Relaxed surfaces of Zr2N (Pmmn)

Miller indices refer to the conventional cell with roughly a = 3.2 Å, b = 4.5 Å, c = 6.6 Å. A slab's termination, or an adsorbate's site, needn't be the most stable one. Unless it was free, the lattice is the bulk crystal's, which may come from another functional.

A (102) slab (10 N and 20 Zr atoms), relaxed in r2SCAN:
30
Lattice="4.5416 0 0 0 9.2897 0 0 0 24.4215" pbc="T T F"
N 3.406 2.258 7.434
N 1.135 9.24 7.521
Zr 1.135 2.193 7.631
Zr 3.406 0.093 7.724
Zr 3.406 4.449 7.682
Zr 1.135 6.999 7.718
Zr 3.406 2.273 9.846
Zr 1.135 4.686 9.86
N 1.135 6.972 9.904
Zr 3.406 7.019 9.931
Zr 1.135 9.245 9.873
N 3.406 9.285 9.935
Zr 1.135 6.888 12.122
Zr 3.406 9.225 12.148
N 1.135 4.63 12.178
N 3.406 6.974 12.243
Zr 1.135 2.379 12.273
Zr 3.406 4.716 12.299
N 1.135 2.319 14.486
Zr 3.406 2.359 14.549
Zr 1.135 4.585 14.49
N 3.406 4.632 14.518
Zr 1.135 0.041 14.575
Zr 3.406 6.918 14.561
Zr 1.135 2.221 16.697
Zr 3.406 4.605 16.703
Zr 1.135 7.155 16.74
Zr 3.406 0.121 16.79
N 3.406 2.364 16.9
N 1.135 0.057 16.987

A (010) slab (6 N and 12 Zr atoms), relaxed in r2SCAN:
18
Lattice="3.2852 0 0 0 6.5671 0 0 0 26.3541" pbc="T T F"
N 2.464 2.584 7.365
Zr 0.821 1.067 7.585
Zr 0.821 4.106 7.584
Zr 2.464 5.758 9.693
Zr 2.464 2.606 9.755
N 0.821 4.194 9.798
N 2.464 2.465 12.007
Zr 0.821 4.035 12.049
Zr 0.821 0.914 12.084
Zr 2.464 2.532 14.306
N 0.821 4.102 14.347
Zr 2.464 5.653 14.27
N 2.464 2.373 16.556
Zr 0.821 3.961 16.599
Zr 0.821 0.809 16.661
Zr 2.464 2.461 18.77
Zr 2.464 5.5 18.769
N 0.821 3.983 18.989

A (011) slab (8 N and 16 Zr atoms), relaxed in r2SCAN:
24
Lattice="3.2852 0 0 0 7.9846 0 0 0 28.9017" pbc="T T F"
Zr 2.464 7.79 7.598
N 0.821 6.446 8.302
Zr 0.821 2.349 8.392
Zr 2.464 5.253 9.19
N 2.464 1.161 9.308
Zr 0.821 7.841 10.235
Zr 2.464 2.404 11.22
N 0.821 1.125 12.126
Zr 0.821 5.066 12.123
N 2.464 3.813 13.029
Zr 2.464 7.858 13.037
Zr 0.821 2.519 13.922
Zr 2.464 4.996 14.98
N 0.821 3.702 15.873
Zr 0.821 7.641 15.864
Zr 2.464 2.449 16.779
N 2.464 6.39 16.776
Zr 0.821 5.111 17.682
Zr 2.464 7.659 18.667
N 0.821 6.354 19.593
Zr 0.821 2.262 19.712
Zr 2.464 5.166 20.51
N 2.464 1.069 20.6
Zr 0.821 7.71 21.304

A (101) slab (10 N and 20 Zr atoms), relaxed in r2SCAN:
30
Lattice="4.5416 0 0 0 7.343 0 0 0 29.0234" pbc="T T F"
Zr 3.406 3.852 7.75
N 3.406 1.855 8.252
Zr 1.135 1.893 8.478
N 1.135 7.086 9.039
Zr 3.406 7.223 9.114
Zr 1.135 4.974 9.667
Zr 3.406 2.565 10.557
N 3.406 0.401 11.242
Zr 1.135 0.359 11.257
N 1.135 5.525 11.897
Zr 3.406 5.627 12.002
Zr 1.135 3.41 12.689
Zr 3.406 1.045 13.403
Zr 1.135 6.154 14.11
N 3.406 6.262 14.168
N 1.135 4.009 14.855
Zr 3.406 4.117 14.913
Zr 1.135 1.883 15.62
Zr 3.406 6.861 16.334
Zr 1.135 4.643 17.021
N 3.406 4.745 17.126
N 1.135 2.527 17.781
Zr 3.406 2.568 17.766
Zr 1.135 0.363 18.466
Zr 3.406 5.296 19.356
Zr 1.135 3.047 19.909
N 3.406 3.185 19.985
Zr 3.406 1.034 20.546
N 1.135 1.072 20.771
Zr 1.135 6.419 21.273

A (032) slab (16 N and 32 Zr atoms), relaxed in r2SCAN:
48
Lattice="3.2852 0 0 0 21.6945 0 0 0 27.2952" pbc="T T F"
Zr 2.464 20.665 7.675
N 0.821 19.222 8.094
Zr 0.821 1.387 8.839
Zr 2.464 17.966 8.905
Zr 2.464 6.973 8.979
N 0.821 5.505 9.372
N 2.464 0.07 9.562
Zr 2.464 4.164 10.01
Zr 0.821 9.331 10.254
Zr 2.464 15 10.278
Zr 0.821 20.313 10.261
N 0.821 13.527 10.682
N 2.464 7.96 10.909
Zr 2.464 12.166 11.333
Zr 2.464 0.951 11.633
Zr 0.821 6.491 11.568
Zr 0.821 17.33 11.638
N 2.464 15.909 12.297
N 0.821 21.218 12.36
Zr 0.821 3.45 12.844
Zr 0.821 14.453 12.895
Zr 2.464 8.808 12.988
Zr 2.464 19.899 13.168
N 2.464 2.128 13.605
N 0.821 7.38 13.69
Zr 0.821 11.303 14.127
Zr 0.821 0.7 14.308
Zr 2.464 16.749 14.401
Zr 2.464 6.057 14.451
N 2.464 9.984 14.935
N 0.821 15.293 14.998
Zr 2.464 3.017 15.727
Zr 0.821 8.557 15.662
Zr 2.464 13.872 15.658
Zr 0.821 19.036 15.962
N 0.821 1.548 16.386
N 2.464 17.676 16.613
Zr 2.464 0.177 17.041
Zr 2.464 10.889 17.034
Zr 0.821 16.202 17.017
Zr 0.821 5.343 17.286
N 0.821 9.438 17.733
N 2.464 4.003 17.923
Zr 0.821 2.534 18.316
Zr 0.821 13.236 18.39
Zr 2.464 8.121 18.456
N 2.464 11.981 19.202
Zr 0.821 10.537 19.62

A (114) slab (16 N and 32 Zr atoms), relaxed in r2SCAN:
48
Lattice="5.6053 0 0 2.0965 12.5097 0 0 0 26.1502" pbc="T T F"
Zr 3.478 2.211 8.202
Zr 6.362 11.226 8.272
Zr 2.196 5.105 8.371
Zr 1.477 8.155 8.429
N 3.04 0.331 8.723
N 2.483 10.066 8.783
N 3.25 6.972 8.864
Zr 4.207 8.946 9.488
Zr 3.389 11.973 9.561
Zr 0.484 2.754 9.741
Zr 5.068 5.936 9.679
N 1.348 4.754 10.287
N 6.07 7.862 10.303
Zr 4.036 0.566 10.845
Zr 7.069 9.818 10.929
Zr 2.312 6.698 11.004
Zr 3.239 3.667 11.066
N 5.098 2.454 11.712
N 4.186 5.608 11.721
Zr 6.043 4.427 12.317
Zr 5.147 7.55 12.309
Zr 4.274 10.794 12.396
Zr 1.331 1.405 12.483
N 3.194 0.21 13
N 2.24 3.336 13.15
Zr 4.103 2.14 13.667
Zr 3.257 5.262 13.754
Zr 2.383 8.505 13.841
Zr 7.093 11.629 13.834
N 0.337 1.092 14.439
N 3.345 10.447 14.429
Zr 5.218 9.357 15.146
Zr 4.292 12.389 15.084
Zr 6.067 6.238 15.221
Zr 1.398 2.98 15.305
N 1.461 8.194 15.847
N 6.182 11.301 15.863
Zr 4.95 0.792 16.409
Zr 2.463 10.12 16.471
Zr 4.142 4.082 16.589
Zr 3.324 7.11 16.662
N 4.281 9.084 17.286
N 2.394 3.215 17.427
N 5.048 5.989 17.367
Zr 6.054 7.901 17.721
Zr 5.334 10.951 17.78
Zr 1.957 1.335 17.949
Zr 1.168 4.829 17.878

A (111) slab (10 N and 20 Zr atoms), relaxed in r2SCAN:
30
Lattice="5.6053 0 0 1.9254 7.0861 0 0 0 26.7877" pbc="T T F"
Zr 5.857 3.248 7.777
N 5.072 1.344 8.268
Zr 3.006 4.751 8.333
Zr 6.016 6.596 8.727
N 2.115 2.851 8.778
Zr 1.271 0.96 9.462
Zr 4.02 2.357 9.983
N 3.159 0.312 10.605
Zr 1.208 3.818 10.69
Zr 4.082 5.464 11.193
N 5.914 1.839 11.266
Zr 6.914 7.014 11.894
Zr 2.192 1.244 12.456
Zr 4.977 2.766 13.086
N 3.165 6.361 13.058
N 4.024 0.812 13.73
Zr 2.212 4.407 13.702
Zr 4.996 5.929 14.332
Zr 0.274 0.159 14.894
N 6.88 5.334 15.521
Zr 3.107 1.709 15.595
Zr 5.981 3.355 16.098
N 4.03 6.861 16.182
Zr 3.169 4.816 16.805
Zr 5.917 6.213 17.325
N 5.073 4.322 18.01
Zr 1.173 0.577 18.061
Zr 4.183 2.422 18.454
N 2.117 5.829 18.519
Zr 1.331 3.925 19.011

A (104) slab (16 N and 32 Zr atoms), relaxed in r2SCAN:
48
Lattice="4.5416 0 0 0 14.6905 0 0 0 27.3482" pbc="T T F"
Zr 1.135 14.592 7.618
N 1.135 1.914 8.169
Zr 3.406 1.965 8.446
N 3.406 4.095 8.814
Zr 1.135 3.993 8.999
Zr 1.135 11.465 8.996
N 1.135 13.558 9.531
Zr 3.406 6.065 9.7
Zr 3.406 13.669 9.714
Zr 1.135 1.078 10.399
N 3.406 1.147 10.48
Zr 1.135 8.324 10.493
N 1.135 10.573 10.924
Zr 3.406 3.318 11.135
Zr 3.406 10.664 11.134
Zr 1.135 12.807 11.722
N 3.406 12.845 11.83
Zr 1.135 5.515 11.883
Zr 3.406 0.313 12.524
N 1.135 7.704 12.574
Zr 3.406 7.744 12.656
Zr 1.135 9.883 13.152
N 3.406 9.895 13.289
Zr 1.135 2.628 13.438
Zr 3.406 12.056 13.91
N 1.135 4.789 14.059
Zr 3.406 4.802 14.196
Zr 1.135 6.941 14.692
N 3.406 6.981 14.774
Zr 1.135 14.372 14.824
N 1.135 1.84 15.518
Zr 3.406 9.169 15.465
Zr 3.406 1.877 15.626
Zr 1.135 4.021 16.214
Zr 1.135 11.367 16.214
N 3.406 4.112 16.424
Zr 3.406 6.361 16.855
N 1.135 13.538 16.868
Zr 3.406 13.606 16.95
Zr 1.135 1.015 17.634
Zr 1.135 8.619 17.648
N 3.406 1.126 17.817
Zr 3.406 10.691 18.349
Zr 3.406 3.22 18.352
N 1.135 10.589 18.534
Zr 1.135 12.72 18.902
N 3.406 12.771 19.179
Zr 3.406 0.092 19.73

A (021) slab (10 N and 20 Zr atoms), relaxed in r2SCAN:
30
Lattice="3.2852 0 0 0 13.8973 0 0 0 26.2063" pbc="T T F"
Zr 2.464 12.479 7.654
N 0.821 10.997 7.922
Zr 2.464 9.666 8.612
Zr 0.821 0.888 9.088
N 2.464 13.391 9.639
Zr 2.464 6.546 9.691
N 0.821 5.034 9.944
Zr 0.821 11.864 10.181
Zr 2.464 3.618 10.456
Zr 0.821 8.727 11.259
Zr 2.464 0.121 11.789
N 2.464 7.253 11.789
Zr 0.821 5.742 12.241
N 0.821 12.514 12.366
Zr 2.464 11.135 13.05
Zr 0.821 2.493 13.157
N 2.464 1.113 13.84
Zr 2.464 7.885 13.965
N 0.821 6.375 14.417
Zr 0.821 13.507 14.417
Zr 2.464 4.9 14.948
Zr 0.821 10.009 15.75
Zr 2.464 1.764 16.026
N 2.464 8.594 16.263
Zr 0.821 7.082 16.515
N 0.821 0.236 16.567
Zr 2.464 12.74 17.118
Zr 0.821 3.962 17.595
N 2.464 2.63 18.284
Zr 0.821 1.149 18.552

A (012) slab (10 N and 20 Zr atoms), relaxed in r2SCAN:
30
Lattice="3.2852 0 0 0 11.2086 0 0 0 28.1825" pbc="T T F"
Zr 2.464 8.919 7.55
Zr 0.821 0.389 7.744
N 0.821 7.771 8.582
N 2.464 10.67 8.846
Zr 2.464 6.88 9.786
Zr 0.821 9.633 10.077
Zr 0.821 3.842 10.163
Zr 2.464 1.127 10.345
N 2.464 3.1 11.445
N 0.821 0.205 11.568
Zr 0.821 7.578 12.646
Zr 0.821 2.199 12.791
Zr 2.464 10.528 12.759
Zr 2.464 4.883 12.85
N 2.464 6.852 14.006
N 0.821 4.022 14.177
Zr 0.821 5.992 15.332
Zr 0.821 0.346 15.424
Zr 2.464 8.675 15.392
Zr 2.464 3.296 15.537
N 2.464 10.67 16.615
N 0.821 7.774 16.737
Zr 0.821 9.748 17.838
Zr 2.464 7.032 18.02
Zr 2.464 1.241 18.105
Zr 0.821 3.995 18.396
N 0.821 0.204 19.336
N 2.464 3.103 19.6
Zr 2.464 10.486 20.438
Zr 0.821 1.955 20.633

A (212) slab (16 N and 32 Zr atoms), relaxed in r2SCAN:
48
Lattice="7.343 0 0 -1.4698 9.5467 0 0 0 26.2613" pbc="T T F"
Zr 1.758 9.242 7.797
Zr 3.857 6.95 7.85
N 1.815 7.134 8.287
N -0.292 9.417 8.337
Zr 6.488 0.166 8.878
Zr 3.876 2.673 9.036
Zr -0.18 7.333 9.1
Zr 1.868 5.07 9.188
N 1.86 2.878 9.64
N -0.286 5.181 9.721
Zr 1.852 0.708 10.306
Zr 4.943 5.389 10.317
Zr -0.163 3.078 10.372
Zr 2.531 7.869 10.448
N 6.992 0.844 10.954
N 0.389 8.056 11.096
Zr 4.875 1.198 11.65
Zr 2.531 3.448 11.822
Zr 0.354 5.853 11.83
Zr 5.637 8.253 11.779
N 5.514 6.054 12.413
N 0.383 3.695 12.477
Zr 0.261 1.505 13.064
Zr 3.375 6.266 13.12
Zr 1.022 8.706 13.142
Zr 5.606 3.92 13.198
N 5.485 1.731 13.784
N -1.116 8.918 13.848
Zr 3.336 1.977 14.439
Zr 4.043 9.119 14.431
Zr 6.103 6.719 14.483
Zr 0.992 4.227 14.611
N 4.009 6.917 15.165
N 6.219 4.581 15.307
Zr 1.867 7.103 15.814
Zr 0.924 0.037 15.944
Zr 6.03 2.348 15.89
Zr 4.016 4.717 15.955
N 6.153 0.245 16.541
N 4.007 2.547 16.621
Zr 3.999 0.356 17.073
Zr 1.991 2.753 17.226
Zr 4.578 7.639 17.161
Zr -0.621 5.26 17.383
N 4.689 5.556 17.924
N 2.583 7.838 17.975
Zr 0.541 8.022 18.411
Zr 2.64 5.73 18.464

A (001) slab (4 N and 8 Zr atoms), relaxed in r2SCAN:
12
Lattice="3.2852 0 0 0 4.5416 0 0 0 26.3417" pbc="T T F"
Zr 2.464 3.406 7.584
N 0.821 3.406 8.98
Zr 0.821 1.135 9.185
Zr 2.464 3.406 10.619
N 2.464 1.135 10.758
Zr 0.821 1.135 12.281
Zr 2.464 3.406 14.061
N 0.821 3.406 15.584
Zr 0.821 1.135 15.723
Zr 2.464 3.406 17.157
N 2.464 1.135 17.362
Zr 0.821 1.135 18.758
